Relaxed structures: Ag(111) on LiCl(001) (rock salt structure)

The metal film is strained to fit the substrate, and the learned potential PET-MAD placed it. DFT then relaxed the substrate's upper half and the film's two nearest planes, with the rest of the film rigid.

The strained film alone (36 Ag atoms), relaxed in r2SCAN+rVV10:
36
Lattice="3.592 3.592 0 -7.184 10.776 0 0 0 29.0926" pbc="T T F"
Ag -3.17 6.592 16.436
Ag -0.373 7.389 16.426
Ag -4.363 11.381 16.45
Ag -3.569 14.174 16.42
Ag 0.823 2.601 16.467
Ag -1.169 4.599 16.485
Ag 1.624 5.397 16.514
Ag -5.16 8.591 16.511
Ag -2.368 9.387 16.502
Ag -0.796 2.963 18.835
Ag 1.996 3.754 18.82
Ag -2.805 4.954 18.805
Ag -0.006 5.758 18.826
Ag -1.999 7.742 18.81
Ag -3.992 9.75 18.834
Ag -1.194 10.543 18.831
Ag -5.994 11.735 18.802
Ag -3.203 12.54 18.815
Ag -0.415 1.297 21.163
Ag 0.383 4.091 21.163
Ag -1.613 6.086 21.163
Ag 1.181 6.884 21.163
Ag -3.608 8.082 21.163
Ag -0.814 8.88 21.163
Ag -5.604 10.077 21.163
Ag -2.81 10.876 21.163
Ag -4.805 12.871 21.163
Ag 0.782 2.494 23.515
Ag -1.213 4.49 23.515
Ag 1.58 5.288 23.515
Ag -3.209 6.485 23.515
Ag -0.415 7.284 23.515
Ag -5.204 8.481 23.515
Ag -2.411 9.279 23.515
Ag -4.406 11.275 23.515
Ag -3.608 14.068 23.515

The substrate's slab alone (20 Cl and 20 Li atoms), relaxed in r2SCAN+rVV10:
40
Lattice="3.592 3.592 0 -7.184 10.776 0 0 0 29.0926" pbc="T T F"
Cl -1.797 5.385 5.5
Cl 1.795 5.385 5.5
Cl -5.389 8.977 5.5
Cl -1.797 8.977 5.5
Cl -5.389 12.569 5.5
Li -0.002 3.589 5.667
Li 3.59 3.589 5.667
Li -3.594 7.181 5.667
Li -0.002 7.181 5.667
Li -3.594 10.773 5.667
Cl 0 0 8.105
Li 1.796 1.796 8.105
Cl 0 3.592 8.105
Li -1.796 5.388 8.105
Li 1.796 5.388 8.105
Cl -3.592 7.184 8.105
Cl 0 7.184 8.105
Li -5.388 8.98 8.105
Li -1.796 8.98 8.105
Cl -3.592 10.776 8.105
Cl 1.791 1.793 10.638
Cl -1.802 5.385 10.638
Cl 1.79 5.385 10.638
Cl -5.393 8.977 10.638
Cl -1.802 8.977 10.638
Li -0.006 3.588 10.696
Li 3.586 3.588 10.696
Li -3.598 7.18 10.696
Li -0.006 7.18 10.696
Li -3.598 10.772 10.696
Li 1.793 1.793 13.073
Li -1.799 5.385 13.073
Li 1.793 5.385 13.073
Li -5.391 8.977 13.073
Li -1.799 8.977 13.073
Cl -0.007 3.588 13.239
Cl 3.585 3.588 13.239
Cl -3.599 7.18 13.239
Cl -0.007 7.18 13.239
Cl -3.599 10.772 13.239

The strained film alone (36 Ag atoms), relaxed in r2SCAN+rVV10:
36
Lattice="3.592 3.592 0 -7.184 10.776 0 0 0 29.0926" pbc="T T F"
Ag 0.856 2.637 15.552
Ag -1.14 4.632 15.552
Ag 1.654 5.43 15.552
Ag -3.135 6.628 15.552
Ag -0.342 7.426 15.552
Ag -5.131 8.623 15.552
Ag -2.337 9.421 15.552
Ag -4.333 11.417 15.552
Ag -3.535 14.211 15.552
Ag -0.771 3.003 17.903
Ag 2.023 3.801 17.903
Ag -2.767 4.998 17.903
Ag 0.027 5.796 17.903
Ag -1.968 7.792 17.903
Ag -3.964 9.787 17.903
Ag -1.17 10.586 17.903
Ag -5.959 11.783 17.903
Ag -3.166 12.581 17.903
Ag -0.39 1.352 20.241
Ag 0.408 4.146 20.241
Ag -1.588 6.142 20.241
Ag 1.206 6.94 20.241
Ag -3.583 8.137 20.241
Ag -0.789 8.935 20.241
Ag -5.579 10.133 20.241
Ag -2.785 10.931 20.241
Ag -4.78 12.926 20.241
Ag 0.807 2.55 22.593
Ag -1.188 4.545 22.593
Ag 1.605 5.343 22.593
Ag -3.184 6.541 22.593
Ag -0.39 7.339 22.593
Ag -5.179 8.536 22.593
Ag -2.386 9.334 22.593
Ag -4.381 11.33 22.593
Ag -3.583 14.124 22.593
